Relaxed structures from a DFT study of interstitial H in amorphous InGaZnO4 (cooled at 270 K/ps)

They can include metastable forms and reference structures, such as a clean host or a free molecule. Learned potentials proposed many of the starting structures, and made any amorphous part.

A periodic cell (Ga24HIn24O96Zn24, charge +1), relaxed in r2SCAN:
169
Lattice="13.0541 0 0 0 13.0541 0 0 0 13.0541" pbc="T T T"
O 11.223 4.283 0.246
O 9.728 2.066 0.294
In 4.709 6.928 0.497
O 4.29 11.812 0.482
O 10.047 11.784 0.551
O 7.214 10.289 0.748
O 9.73 8.227 0.779
O 0.075 2.504 1.025
Zn 3.754 3.429 1.035
Zn 6.695 4.659 1.042
O 4.805 9.094 1.046
O 0.31 12.206 1.044
In 2.45 12.679 1.088
Zn 9.425 0.386 1.335
Ga 11.269 2.67 1.289
O 2.228 10.075 1.318
O 8.79 4.98 1.432
In 9.144 10.136 1.403
Zn 12.444 6.962 1.564
Ga 0.404 10.147 1.582
O 3.08 1.632 1.8
Zn 6.624 1.641 1.765
O 6.294 6.384 1.832
O 0.515 5.274 1.942
O 5.678 3.287 1.999
Zn 9.438 6.747 2.018
In 5.604 10.96 2.053
O 3.24 7.148 2.309
Ga 3.381 8.986 2.313
O 11.072 0.809 2.436
O 0.02 8.537 2.404
O 5.723 0.061 2.607
Ga 12.542 12.804 2.634
O 8.292 1.211 2.708
In 1.42 2.548 2.694
O 2.918 4.212 2.766
Ga 2.074 5.859 2.846
O 11.019 3.409 3.008
Zn 9.16 4.252 3.135
O 11.162 6.619 3.071
O 12.652 11.015 3.178
O 2.687 12.356 3.182
O 9.848 9.757 3.287
Zn 4.069 0.672 3.455
O 4.28 10.012 3.508
Zn 4.725 3.774 3.609
Ga 6.697 6.432 3.587
O 7.039 10.87 3.647
H 1.925 12.814 3.606
O 0.566 0.783 3.707
In 12.403 4.88 3.796
O 8.527 6.193 3.817
In 11.581 8.664 3.85
In 9.967 1.583 4.156
In 7.137 13.012 4.216
O 1.053 6.191 4.356
O 5.485 5.309 4.484
O 0.788 3.322 4.631
O 6.178 7.902 4.565
O 9.16 12.614 4.634
O 4.044 2.238 4.704
Zn 0.654 10.749 4.699
Ga 9.41 10.785 4.765
O 9.109 3.453 4.854
Ga 6.557 9.655 4.96
Zn 3.452 10.217 5.232
O 0.151 8.92 5.304
Zn 13.022 1.624 5.407
In 4.46 6.914 5.424
O 2.925 8.234 5.445
O 5.231 12.819 5.396
O 6.969 1.881 5.47
In 9.805 6.263 5.484
O 11.501 5.116 5.65
Ga 1.268 7.485 5.653
O 10.638 8.175 5.691
O 11.038 10.867 5.691
O 1.991 11.284 5.815
O 11.189 1.485 5.913
O 8.165 9.958 5.885
In 2.529 3.125 5.98
Ga 5.315 1.47 6.136
O 5.209 9.955 6.216
Ga 7.969 3.223 6.257
O 3.362 5.114 6.259
Zn 10.708 12.525 6.564
Zn 5.12 4.464 6.677
Zn 11.889 9.457 6.691
O 1.404 1.368 6.807
O 6.935 4.565 6.915
Zn 9.157 8.754 7.007
Zn 5.194 11.812 7.036
Zn 1.144 12.426 7.088
O 8.886 6.858 7.2
O 9.235 0.455 7.323
O 4.432 2.666 7.27
In 12.686 4.801 7.26
O 0.933 6.622 7.29
O 5.206 6.889 7.394
O 12.316 12.496 7.68
Ga 10.448 1.879 7.757
O 9.067 3.18 7.813
O 1.452 3.825 7.788
O 6.009 0.511 7.912
Zn 2.564 5.58 8.013
In 7.121 6.407 8.053
In 4.963 8.881 8.12
O 11.892 3.065 8.293
Zn 7.854 13.025 8.439
O 12.58 9.243 8.459
Ga 1.28 2.109 8.566
O 4.693 10.909 8.636
O 9.676 9.737 8.682
O 1.858 11.802 8.729
O 6.959 8.525 8.802
O 3.101 8.417 8.899
O 12.007 5.712 9.045
Zn 13.015 7.327 8.95
In 4.855 1.691 9.172
In 1.728 9.886 9.383
Ga 12.112 12.964 9.432
O 10.609 0.989 9.481
Ga 8.52 3.701 9.506
O 2.842 1.825 9.573
Ga 8.073 9.752 9.604
Ga 11.244 9.818 9.627
O 7.423 11.506 9.608
O 7.456 5.172 9.682
O 3.061 5.55 9.833
O 0.496 1.006 9.868
Ga 11.719 4.111 9.891
Ga 5.622 11.434 10.097
O 8.007 2.081 10.374
O 11.793 11.392 10.424
In 2.516 12.818 10.395
Zn 2.855 7.326 10.525
O 0.907 8.166 10.472
O 4.768 13.005 10.612
O 5.266 3.036 10.679
O 10.048 3.783 10.66
O 11.158 8.552 11.009
O 13 3.653 11.088
In 3.595 4.19 11.242
O 2.335 10.823 11.181
In 10.066 1.689 11.333
Zn 7.316 6.024 11.41
O 8.387 9.198 11.37
O 5.482 10.148 11.399
Ga 6.784 2.647 11.669
O 9.259 6.238 11.822
Ga 12.824 8.344 11.905
O 11.863 0.746 12.016
In 0.648 1.864 12.005
Ga 9.684 7.975 11.991
O 6.329 7.413 12.213
O 2.201 0.544 12.282
O 3.256 7.802 12.282
O 7.591 4.165 12.358
Ga 6.741 9.192 12.372
Zn 5.117 0.113 12.534
In 3.578 9.887 12.498
In 11.872 11.798 12.53
O 2.137 3.614 12.622
Ga 9.499 4.63 12.742
O 12.758 6.751 12.76
O 6.469 1.336 12.89
In 0.248 4.699 12.916
O 4.632 4.868 12.964
O 12.639 9.859 12.961

A periodic cell (Ga24HIn24O96Zn24, charge +1), relaxed in HSE06:
169
Lattice="13.0541 0 0 0 13.0541 0 0 0 13.0541" pbc="T T T"
O 11.213 4.309 0.244
O 9.759 2.065 0.286
In 4.725 6.943 0.5
O 4.28 11.819 0.502
O 10.057 11.778 0.551
O 9.722 8.235 0.782
O 7.218 10.282 0.78
O 0.068 2.517 1.009
Zn 3.747 3.44 1.037
O 0.306 12.217 1.029
Zn 6.694 4.667 1.058
O 4.805 9.1 1.056
In 2.444 12.706 1.069
Zn 9.443 0.395 1.33
Ga 11.27 2.704 1.288
O 2.218 10.054 1.302
O 8.787 4.982 1.442
In 9.152 10.142 1.401
Zn 12.458 6.967 1.562
Ga 0.401 10.163 1.566
O 3.06 1.644 1.789
Zn 6.615 1.634 1.775
O 6.292 6.393 1.847
O 0.509 5.275 1.933
O 5.674 3.287 2
Zn 9.432 6.748 2.025
In 5.586 10.951 2.073
O 3.217 7.146 2.272
Ga 3.366 8.979 2.3
O 13.036 8.564 2.389
O 11.069 0.812 2.456
O 5.708 0.056 2.621
Ga 12.544 12.814 2.62
O 8.285 1.186 2.705
In 1.405 2.555 2.677
O 2.905 4.209 2.759
Ga 2.072 5.854 2.828
O 11.037 3.43 3.003
Zn 9.186 4.252 3.149
O 11.159 6.629 3.07
O 12.668 11.034 3.162
O 2.658 12.38 3.155
O 9.851 9.782 3.283
Zn 4.05 0.674 3.455
O 4.24 10.007 3.502
Zn 4.717 3.776 3.607
Ga 6.692 6.435 3.6
H 1.898 12.843 3.566
O 0.564 0.802 3.681
O 6.995 10.867 3.665
In 12.405 4.891 3.794
O 8.523 6.179 3.837
In 11.567 8.668 3.838
In 9.946 1.541 4.163
In 7.116 13 4.216
O 1.055 6.186 4.337
O 5.466 5.319 4.477
O 0.793 3.326 4.616
O 6.173 7.897 4.581
O 9.124 12.604 4.638
O 4.037 2.241 4.715
Zn 0.658 10.726 4.682
O 9.108 3.396 4.842
Ga 9.413 10.787 4.776
Ga 6.555 9.646 4.975
Zn 3.451 10.173 5.25
O 0.147 8.895 5.285
Zn 13.019 1.629 5.389
O 2.93 8.19 5.45
O 5.232 12.818 5.414
O 6.956 1.874 5.476
In 9.814 6.294 5.479
In 4.473 6.895 5.458
O 11.503 5.146 5.642
Ga 1.266 7.465 5.643
O 10.626 8.195 5.674
O 11.037 10.871 5.694
O 1.984 11.251 5.817
O 11.187 1.471 5.903
O 8.166 9.95 5.879
In 2.522 3.125 5.965
Ga 5.311 1.462 6.142
Ga 7.961 3.219 6.243
O 5.21 9.944 6.232
O 3.372 5.089 6.283
Zn 10.744 12.524 6.582
Zn 5.125 4.432 6.704
Zn 11.899 9.45 6.676
O 1.419 1.356 6.775
O 6.945 4.587 6.873
Zn 9.153 8.762 7.02
Zn 5.206 11.805 7.05
Zn 1.166 12.405 7.099
O 8.892 6.862 7.19
O 9.256 0.431 7.338
O 4.446 2.649 7.285
In 12.664 4.801 7.263
O 0.927 6.602 7.278
O 5.23 6.894 7.406
O 12.338 12.508 7.699
Ga 10.428 1.88 7.752
O 9.02 3.15 7.816
O 1.425 3.794 7.772
O 6.018 0.502 7.932
Zn 2.534 5.538 8.022
In 7.138 6.4 8.04
In 4.987 8.876 8.134
O 11.826 3.105 8.271
Zn 7.863 13.012 8.441
Ga 1.321 2.069 8.534
O 12.563 9.238 8.453
O 9.676 9.73 8.697
O 4.719 10.893 8.651
O 6.972 8.517 8.813
O 1.858 11.791 8.756
Zn 13.017 7.339 8.938
O 3.127 8.432 8.907
O 12.024 5.715 9.048
In 4.878 1.679 9.185
In 1.769 9.887 9.407
Ga 12.111 12.983 9.444
O 10.611 1.01 9.485
O 2.868 1.739 9.519
Ga 8.513 3.697 9.509
Ga 8.079 9.746 9.619
Ga 11.249 9.822 9.628
O 7.432 11.495 9.619
O 7.454 5.173 9.669
O 3.057 5.539 9.839
O 0.489 1.042 9.85
Ga 11.707 4.117 9.883
Ga 5.637 11.428 10.108
O 8.006 2.095 10.397
O 11.78 11.401 10.42
In 2.537 12.81 10.403
Zn 2.865 7.326 10.519
O 0.914 8.185 10.465
O 4.786 12.995 10.626
O 5.25 3.028 10.695
O 10.04 3.792 10.652
O 11.161 8.559 11.015
O 12.962 3.653 11.102
O 2.38 10.826 11.185
In 10.078 1.711 11.329
In 3.614 4.224 11.263
Zn 7.324 6.033 11.401
O 8.39 9.203 11.384
O 5.502 10.169 11.432
Ga 6.781 2.655 11.683
O 9.259 6.25 11.825
Ga 12.831 8.351 11.899
O 11.864 0.735 11.982
In 0.629 1.871 11.985
Ga 9.689 7.985 11.997
O 6.347 7.422 12.231
O 2.166 0.548 12.265
O 3.302 7.815 12.265
O 7.586 4.176 12.365
Ga 6.751 9.199 12.394
Zn 5.149 0.088 12.542
In 3.594 9.889 12.51
In 11.866 11.801 12.521
O 2.13 3.637 12.594
Ga 9.489 4.651 12.752
O 12.791 6.761 12.757
O 6.474 1.341 12.896
In 0.24 4.707 12.906
O 12.651 9.875 12.94
O 4.627 4.889 12.974

A periodic cell (Ga24HIn24O96Zn24, net moment 1 μB), relaxed in r2SCAN:
169
Lattice="13.0541 0 0 0 13.0541 0 0 0 13.0541" pbc="T T T"
O 11.197 4.226 0.21
O 9.681 2.031 0.258
In 4.705 6.891 0.447
O 4.27 11.774 0.425
O 9.982 11.772 0.443
O 7.179 10.284 0.725
O 9.65 8.203 0.758
Zn 6.705 4.615 1.025
O 4.806 9.062 1.01
O 0.302 12.196 1.019
O 0.045 2.444 1.058
Zn 3.743 3.444 1.054
In 2.47 12.737 1.063
Ga 11.232 2.62 1.25
Zn 9.365 0.344 1.28
O 2.21 9.943 1.256
O 8.76 4.915 1.378
In 9.124 10.129 1.36
Ga 0.429 10.149 1.611
Zn 6.566 1.591 1.718
O 3.079 1.659 1.784
O 6.272 6.354 1.768
Zn 12.339 7.007 1.769
O 5.667 3.259 1.986
O 0.488 5.25 1.995
Zn 9.388 6.713 1.962
In 5.558 10.932 2.063
O 3.213 7.089 2.287
Ga 3.379 8.915 2.266
O 11.012 0.708 2.414
O 12.92 8.631 2.52
O 5.687 0.016 2.573
Ga 12.541 12.821 2.592
O 8.241 1.142 2.659
In 1.43 2.543 2.703
O 2.894 4.208 2.812
Ga 2.033 5.854 2.911
O 10.999 3.293 2.991
O 2.783 12.261 3.039
Zn 9.209 4.282 3.113
O 11.026 6.343 3.075
O 9.954 9.97 3.21
O 12.95 11.13 3.289
Zn 4.028 0.567 3.541
Ga 6.647 6.405 3.531
O 4.267 9.905 3.494
Zn 4.713 3.703 3.624
O 0.545 0.792 3.722
O 8.465 6.187 3.727
O 7.042 10.84 3.685
In 12.379 4.807 3.808
In 9.927 1.563 4.104
In 11.86 9.382 4.149
In 7.074 13.033 4.202
O 5.467 5.266 4.423
O 0.975 6.262 4.392
Zn 1.499 11.996 4.36
O 6.138 7.86 4.531
O 0.774 3.305 4.646
O 3.988 2.2 4.725
Ga 9.24 10.809 4.677
O 9.082 12.656 4.702
O 9.049 3.376 4.773
Ga 6.553 9.588 4.993
In 9.97 6.458 5.184
Zn 3.393 9.948 5.208
O 5.192 12.838 5.327
Zn 12.966 1.651 5.421
In 4.465 6.81 5.423
O 6.923 1.875 5.497
O 2.918 8.101 5.497
O 11.421 5.015 5.634
O 10.887 8.227 5.595
O 0.417 9.248 5.596
O 10.922 10.861 5.637
H 0.349 12.079 5.576
Ga 1.161 7.574 5.707
O 11.143 1.438 5.936
O 8.191 9.858 5.863
O 2.694 11.589 5.94
In 2.508 3.112 6.005
Ga 5.284 1.445 6.176
Ga 7.95 3.247 6.207
O 5.191 9.862 6.217
O 3.349 5.079 6.301
Zn 10.561 12.544 6.468
O 1.325 1.336 6.839
Zn 5.083 4.48 6.891
O 6.917 4.567 6.889
Zn 9.5 8.8 6.891
Zn 12.31 10.173 6.876
Zn 4.673 11.737 6.85
O 8.967 6.921 6.954
Zn 1.182 12.363 7.026
O 9.16 0.449 7.35
O 4.375 2.659 7.299
In 12.599 4.824 7.252
O 0.861 6.621 7.314
O 5.247 6.811 7.383
O 12.212 12.179 7.652
Ga 10.393 1.871 7.761
O 9.049 3.185 7.78
O 1.376 3.823 7.765
O 5.846 0.46 7.877
In 7.26 6.456 7.903
Zn 2.471 5.583 8.008
In 4.934 8.806 8.107
O 11.877 3.04 8.304
Zn 7.685 12.958 8.294
Ga 1.172 2.128 8.574
O 12.632 9.285 8.575
O 4.513 10.847 8.572
O 9.694 9.7 8.673
O 1.698 11.751 8.724
O 6.923 8.468 8.799
O 3.059 8.335 8.888
Zn 12.964 7.326 8.968
O 11.944 5.709 9.059
In 4.76 1.653 9.178
O 10.621 0.939 9.44
In 1.704 9.812 9.407
Ga 12.081 12.86 9.378
Ga 8.496 3.704 9.473
Ga 8.05 9.713 9.526
O 7.326 11.439 9.484
O 2.744 1.852 9.601
O 7.504 5.224 9.589
Ga 11.219 9.779 9.683
O 0.425 0.939 9.825
O 3.012 5.485 9.819
Ga 11.699 4.101 9.899
Ga 5.526 11.379 9.973
O 7.983 2.082 10.336
In 2.422 12.797 10.365
Zn 2.815 7.251 10.528
O 0.878 8.074 10.541
O 11.73 11.375 10.458
O 10.024 3.748 10.646
O 4.689 12.951 10.555
O 5.221 3.008 10.656
O 11.143 8.512 11.046
O 12.993 3.673 11.09
In 3.519 4.123 11.235
O 2.299 10.804 11.157
In 10.037 1.646 11.291
Zn 7.299 6.027 11.33
O 8.364 9.197 11.32
O 5.447 10.14 11.339
Ga 6.752 2.628 11.631
O 9.244 6.21 11.789
O 11.831 0.762 12.041
In 0.602 1.882 12.024
Ga 9.631 7.954 11.975
Ga 12.801 8.312 11.978
O 2.142 0.541 12.248
O 6.323 7.408 12.165
O 7.546 4.16 12.292
O 3.261 7.781 12.253
Ga 6.711 9.197 12.328
Zn 5.145 0.023 12.461
In 3.558 9.869 12.476
In 11.86 11.797 12.54
O 2.068 3.621 12.652
Ga 9.47 4.591 12.697
O 6.45 1.292 12.833
O 4.584 4.829 12.929
O 12.702 6.782 12.936
In 0.201 4.738 12.961
O 12.624 9.855 12.993

A periodic cell (Ga24HIn24O96Zn24, net moment 1 μB), relaxed in HSE06:
169
Lattice="13.0541 0 0 0 13.0541 0 0 0 13.0541" pbc="T T T"
O 9.704 2.025 0.248
O 11.183 4.239 0.213
O 4.262 11.78 0.429
O 9.987 11.762 0.446
In 4.72 6.912 0.461
O 9.632 8.217 0.766
O 7.173 10.283 0.755
O 0.038 2.453 1.035
Zn 6.702 4.629 1.043
O 4.794 9.072 1.032
O 0.292 12.207 0.995
In 2.454 12.758 1.019
Zn 3.732 3.462 1.059
Ga 11.23 2.638 1.25
O 2.185 9.907 1.25
Zn 9.38 0.349 1.275
O 8.75 4.92 1.385
In 9.116 10.139 1.369
Ga 0.409 10.132 1.597
Zn 6.573 1.602 1.727
O 3.051 1.675 1.758
O 6.266 6.367 1.789
Zn 12.322 6.987 1.769
O 5.659 3.265 1.988
O 0.479 5.242 1.991
Zn 9.356 6.726 1.974
In 5.52 10.936 2.084
O 3.194 7.085 2.269
Ga 3.356 8.907 2.27
O 11.009 0.712 2.423
O 12.864 8.629 2.504
O 5.684 0.027 2.58
Ga 12.53 12.815 2.567
O 8.241 1.131 2.659
In 1.408 2.535 2.682
O 2.878 4.199 2.805
Ga 2.028 5.845 2.894
O 11.017 3.288 2.994
O 2.802 12.28 2.967
Zn 9.258 4.307 3.12
O 11.001 6.298 3.066
O 9.936 10.007 3.212
O 12.928 11.119 3.247
Zn 4.011 0.607 3.484
O 4.222 9.902 3.498
Zn 4.703 3.719 3.621
Ga 6.635 6.416 3.551
O 0.54 0.772 3.7
O 8.451 6.193 3.744
O 6.982 10.845 3.687
In 12.384 4.808 3.811
In 9.908 1.551 4.102
In 11.841 9.388 4.14
In 7.063 13.023 4.194
Zn 1.506 11.973 4.263
O 5.436 5.289 4.423
O 0.986 6.248 4.381
O 0.781 3.293 4.62
O 6.126 7.864 4.555
O 3.986 2.202 4.724
Ga 9.262 10.824 4.704
O 9.056 12.659 4.701
O 9.055 3.366 4.768
Ga 6.551 9.59 4.992
In 9.96 6.457 5.189
Zn 3.407 9.945 5.242
Zn 12.961 1.64 5.389
O 5.211 12.831 5.359
O 6.913 1.889 5.48
In 4.466 6.809 5.461
O 2.917 8.087 5.525
O 10.805 8.253 5.534
O 11.445 5.056 5.633
O 0.37 9.187 5.589
O 10.94 10.876 5.635
H 0.444 11.826 5.601
Ga 1.164 7.546 5.706
O 11.14 1.444 5.917
O 8.18 9.882 5.86
O 2.604 11.587 5.869
In 2.502 3.111 5.983
Ga 5.287 1.448 6.163
Ga 7.939 3.257 6.188
O 5.197 9.863 6.232
O 3.355 5.054 6.322
Zn 10.612 12.56 6.479
O 1.333 1.332 6.795
Zn 5.089 4.45 6.902
O 6.916 4.594 6.852
Zn 9.473 8.799 6.887
Zn 12.351 10.204 6.875
Zn 4.898 11.741 6.916
O 8.962 6.913 6.959
Zn 1.228 12.393 7.068
O 4.391 2.637 7.302
In 12.581 4.82 7.267
O 0.862 6.595 7.315
O 9.186 0.436 7.354
O 5.255 6.827 7.4
O 12.236 12.194 7.667
Ga 10.369 1.883 7.753
O 8.996 3.166 7.78
O 1.356 3.785 7.755
O 5.893 0.464 7.891
In 7.26 6.455 7.901
Zn 2.45 5.536 8.018
In 4.948 8.808 8.13
O 11.801 3.084 8.287
Zn 7.733 12.963 8.338
Ga 1.223 2.079 8.54
O 12.638 9.293 8.582
O 4.596 10.846 8.593
O 9.697 9.683 8.681
O 6.933 8.469 8.809
O 1.732 11.728 8.752
O 3.079 8.378 8.913
Zn 12.967 7.334 8.959
O 11.956 5.713 9.068
In 4.795 1.639 9.183
O 10.608 0.959 9.444
In 1.699 9.812 9.445
Ga 12.065 12.88 9.383
O 2.779 1.724 9.517
Ga 8.484 3.706 9.474
Ga 8.063 9.705 9.541
O 7.362 11.438 9.521
O 7.491 5.226 9.581
Ga 11.223 9.783 9.682
O 0.409 0.971 9.796
O 3.018 5.484 9.825
Ga 11.679 4.107 9.895
Ga 5.567 11.376 10.015
O 7.971 2.095 10.347
In 2.458 12.775 10.372
Zn 2.825 7.262 10.522
O 0.878 8.078 10.545
O 11.716 11.384 10.452
O 10.008 3.756 10.642
O 4.726 12.946 10.573
O 5.196 3 10.671
O 11.142 8.517 11.05
O 12.95 3.668 11.105
O 2.326 10.8 11.177
In 10.042 1.667 11.287
In 3.548 4.18 11.267
Zn 7.306 6.036 11.328
O 8.367 9.198 11.333
O 5.464 10.147 11.375
Ga 6.744 2.639 11.639
O 9.244 6.223 11.795
O 11.826 0.747 12.004
In 0.576 1.881 11.995
Ga 9.634 7.964 11.986
Ga 12.796 8.305 11.978
O 2.113 0.555 12.218
O 6.342 7.416 12.192
O 3.304 7.786 12.242
O 7.539 4.169 12.298
Ga 6.725 9.202 12.353
Zn 5.178 0.011 12.477
In 3.567 9.865 12.493
In 11.847 11.794 12.53
O 2.063 3.65 12.618
Ga 9.459 4.611 12.709
O 6.458 1.306 12.841
O 4.587 4.856 12.949
O 12.71 6.776 12.932
In 0.19 4.734 12.956
O 12.623 9.858 12.974

A periodic cell (Ga24HIn24O96Zn24, charge -1), relaxed in r2SCAN:
169
Lattice="13.0541 0 0 0 13.0541 0 0 0 13.0541" pbc="T T T"
O 11.179 4.215 0.202
O 9.654 2.032 0.253
In 4.703 6.897 0.448
O 4.256 11.775 0.438
O 9.97 11.768 0.443
O 9.652 8.196 0.749
O 7.185 10.272 0.728
O 0.048 2.488 1.026
Zn 6.696 4.614 1.022
O 4.802 9.061 1.01
O 0.319 12.231 0.99
Zn 3.739 3.445 1.052
In 2.468 12.759 1.088
Ga 11.23 2.598 1.237
Zn 9.348 0.341 1.275
O 2.197 9.927 1.265
O 8.747 4.919 1.371
In 9.13 10.119 1.363
Ga 0.413 10.115 1.631
Zn 6.54 1.581 1.719
O 3.077 1.673 1.77
O 6.271 6.357 1.764
Zn 12.333 6.987 1.782
O 5.666 3.26 1.989
O 0.492 5.245 2.006
Zn 9.379 6.716 1.962
In 5.572 10.924 2.063
O 3.214 7.09 2.291
Ga 3.379 8.917 2.275
O 11.008 0.714 2.373
O 5.684 -0.001 2.571
O 12.935 8.589 2.555
Ga 12.547 12.823 2.568
O 8.232 1.147 2.656
In 1.431 2.55 2.699
O 2.896 4.214 2.817
Ga 2.032 5.859 2.924
O 11.009 3.28 2.98
Zn 9.24 4.287 3.097
O 11.01 6.288 3.063
O 2.736 12.263 3.069
O 9.938 9.926 3.214
O 12.876 11.107 3.219
Ga 6.641 6.389 3.529
O 4.284 9.907 3.489
Zn 4.038 0.475 3.635
Zn 4.704 3.677 3.631
O 0.51 0.85 3.655
O 8.459 6.183 3.724
O 7.063 10.829 3.691
In 12.388 4.786 3.822
In 9.95 1.563 4.097
In 11.86 9.389 4.17
In 7.093 13.038 4.195
O 5.457 5.255 4.418
O 0.97 6.263 4.403
Zn 1.469 11.959 4.417
O 6.137 7.85 4.52
O 3.987 2.183 4.74
O 0.783 3.306 4.668
Ga 9.231 10.798 4.667
O 9.102 12.651 4.68
O 9.067 3.381 4.76
Ga 6.572 9.571 5.002
In 9.964 6.43 5.185
Zn 3.411 9.952 5.209
O 5.246 12.85 5.314
Zn 12.989 1.589 5.409
In 4.465 6.811 5.421
O 6.939 1.897 5.502
O 2.916 8.098 5.465
O 11.416 4.987 5.642
O 10.94 8.162 5.576
O 0.437 9.286 5.602
H 0.3 12.16 5.598
Ga 1.153 7.597 5.703
O 10.884 10.811 5.659
O 11.149 1.431 5.934
O 8.209 9.828 5.863
In 2.513 3.116 6.022
O 2.801 11.569 5.995
Ga 5.308 1.446 6.189
Ga 7.973 3.26 6.2
O 5.225 9.835 6.229
O 3.36 5.084 6.307
Zn 10.544 12.524 6.479
Zn 4.627 11.719 6.836
O 1.342 1.37 6.853
Zn 5.107 4.492 6.886
O 6.944 4.593 6.866
Zn 9.592 8.82 6.862
Zn 12.426 10.329 6.879
O 8.991 6.941 6.958
Zn 1.276 12.401 6.987
In 12.617 4.825 7.244
O 9.135 0.467 7.335
O 4.401 2.677 7.304
O 0.863 6.635 7.31
O 5.258 6.808 7.38
O 12.096 12.157 7.714
Ga 10.398 1.86 7.752
O 9.073 3.201 7.775
O 1.386 3.847 7.788
O 5.836 0.464 7.882
In 7.279 6.475 7.894
Zn 2.479 5.605 8.007
In 4.939 8.805 8.108
O 11.906 3.025 8.307
Zn 7.675 12.959 8.29
Ga 1.134 2.145 8.584
O 12.647 9.296 8.564
O 4.514 10.832 8.591
O 9.704 9.687 8.672
O 1.63 11.757 8.729
O 6.921 8.458 8.824
O 3.054 8.324 8.873
O 11.949 5.707 9.05
Zn 12.954 7.34 8.955
In 4.741 1.654 9.177
O 10.598 0.952 9.449
In 1.706 9.812 9.388
Ga 12.055 12.858 9.399
Ga 8.5 3.71 9.463
Ga 8.06 9.71 9.515
O 7.33 11.437 9.483
O 2.725 1.843 9.59
O 7.503 5.228 9.577
Ga 11.236 9.795 9.668
O 0.401 0.946 9.841
O 3.032 5.5 9.817
Ga 11.705 4.1 9.892
Ga 5.527 11.378 9.977
O 7.973 2.095 10.331
In 2.404 12.793 10.356
Zn 2.806 7.261 10.528
O 0.874 8.071 10.543
O 11.717 11.375 10.494
O 10.026 3.756 10.634
O 4.682 12.95 10.55
O 5.209 3.012 10.653
O 11.149 8.514 11.035
O 12.994 3.672 11.089
O 2.302 10.796 11.145
In 3.52 4.138 11.237
In 10.029 1.658 11.294
Zn 7.295 6.032 11.317
O 8.367 9.199 11.317
O 5.448 10.153 11.358
Ga 6.741 2.631 11.626
O 9.239 6.214 11.779
In 0.607 1.873 12.017
Ga 9.638 7.957 11.963
Ga 12.797 8.305 11.982
O 11.817 0.773 12.058
O 2.166 0.548 12.242
O 6.322 7.408 12.162
O 7.537 4.165 12.284
O 3.261 7.786 12.252
Ga 6.714 9.197 12.323
Zn 5.104 0.035 12.46
In 3.549 9.878 12.485
O 2.075 3.633 12.645
In 11.86 11.8 12.561
Ga 9.459 4.596 12.694
O 6.423 1.297 12.828
O 4.591 4.835 12.933
O 12.693 6.772 12.941
In 0.191 4.719 12.975
O 12.608 9.84 13.016
